Relaxed structures: Fm-3m Ag(100) on Fm-3m VN(100)

5 cells of Ag(100) on 5 of VN(100), with [03-1] along [01-3]; the film is strained by +0.4% and +0.4% in the plane and −0.6% along its normal. The learned potential PET-MAD placed the film on the substrate, for up to three pairs of terminations. DFT then relaxed up to 6 Å on each side of the interface, with the rest of the substrate held and the rest of the film rigid, and the same atoms of each slab alone.

The interface (Ag30N30V30), relaxed in r2SCAN+rVV10:
90
Lattice="2.8987 5.7975 0 -5.7975 2.8987 0 0 0 38.4" pbc="T T F"
N -5.793 2.902 7.699
N -2.894 2.902 7.699
N 0.005 2.902 7.699
N -2.894 5.801 7.699
N 0.005 5.801 7.699
V -1.449 1.45 7.947
V -4.348 4.349 7.947
V -1.449 4.349 7.947
V 1.45 4.349 7.947
V -1.449 7.248 7.947
V -2.897 2.895 9.749
V 0.002 2.895 9.749
V -2.897 5.794 9.749
V 0.002 5.794 9.749
V -2.897 8.693 9.749
N -1.445 1.447 9.86
N -4.344 4.346 9.86
N -1.445 4.346 9.86
N 1.453 4.346 9.86
N -1.445 7.245 9.86
N 0 0 11.895
V -1.449 1.449 11.895
N -2.899 2.899 11.895
N 0 2.899 11.895
V -4.348 4.348 11.895
V -1.449 4.348 11.895
V 1.449 4.348 11.895
N -2.899 5.798 11.895
N 0 5.798 11.895
V -1.449 7.247 11.895
V -2.877 5.611 13.838
V 0.194 5.806 13.835
V 0.036 2.863 13.851
V -2.9 3.082 13.886
N 1.487 4.24 13.941
V 2.713 5.781 13.857
N -1.448 7.226 13.896
N -1.474 1.536 13.971
N -4.428 4.298 13.97
N -1.339 4.364 13.961
N -5.736 2.892 15.949
N -0.022 5.79 15.95
N -2.89 2.852 15.962
N 0.003 2.903 16.021
N -2.944 5.808 15.957
V -1.462 7.154 16.001
V -1.401 1.382 16.08
V -1.505 4.344 16.066
V -4.323 4.352 16.095
V 1.434 4.469 16.053
V -5.708 2.897 17.91
V -2.959 2.943 17.898
V -2.854 5.652 17.916
V 0.099 5.914 17.924
V -0.129 2.862 17.95
N 1.467 4.351 17.984
N -1.415 4.345 18.134
N -1.459 7.23 18.114
N -1.456 1.468 18.152
N -4.366 4.381 18.184
Ag -0.35 4.59 20.535
Ag -4.383 5.164 20.525
Ag -2.045 6.967 20.486
Ag -0.961 0.554 20.567
Ag -2.637 2.874 20.696
Ag 1.704 4.307 22.525
Ag -0.588 2.584 22.581
Ag -4.711 3.152 22.567
Ag -2.371 4.942 22.56
Ag -0.057 6.609 22.577
Ag -0.921 0.545 24.588
Ag -2.651 2.874 24.57
Ag -0.332 4.606 24.591
Ag -4.386 5.188 24.596
Ag -2.077 6.934 24.597
Ag -0.623 2.581 26.609
Ag -4.682 3.16 26.609
Ag 1.696 4.32 26.609
Ag -2.363 4.9 26.609
Ag -0.043 6.639 26.609
Ag -0.917 0.55 28.645
Ag -2.656 2.869 28.645
Ag -0.337 4.608 28.645
Ag -4.396 5.188 28.645
Ag -2.077 6.927 28.645
Ag -0.628 2.58 30.64
Ag -4.686 3.16 30.64
Ag 1.691 4.319 30.64
Ag -2.367 4.899 30.64
Ag -0.048 6.638 30.64

The strained slab of Fm-3m Ag(100) alone (Ag30), relaxed in r2SCAN+rVV10:
30
Lattice="2.8987 5.7975 0 -5.7975 2.8987 0 0 0 24" pbc="T T F"
Ag -0.493 0.383 6.956
Ag -2.233 2.701 6.956
Ag 0.086 4.441 6.956
Ag -3.972 5.02 6.956
Ag -1.653 6.76 6.956
Ag -0.202 2.411 8.951
Ag -4.261 2.991 8.951
Ag -1.942 4.73 8.951
Ag 0.377 6.469 8.951
Ag -3.681 7.049 8.951
Ag -0.491 0.381 10.987
Ag -2.23 2.7 10.987
Ag 0.089 4.439 10.987
Ag -3.969 5.019 10.987
Ag -1.65 6.758 10.987
Ag -0.199 2.41 13.013
Ag -4.257 2.99 13.013
Ag -1.938 4.729 13.013
Ag 0.381 6.469 13.013
Ag -3.678 7.048 13.013
Ag -0.493 0.379 15.049
Ag -2.232 2.698 15.049
Ag 0.087 4.438 15.049
Ag -3.971 5.017 15.049
Ag -1.652 6.756 15.049
Ag -0.204 2.41 17.044
Ag -4.262 2.989 17.044
Ag -1.943 4.729 17.044
Ag 0.376 6.468 17.044
Ag -3.682 7.048 17.044
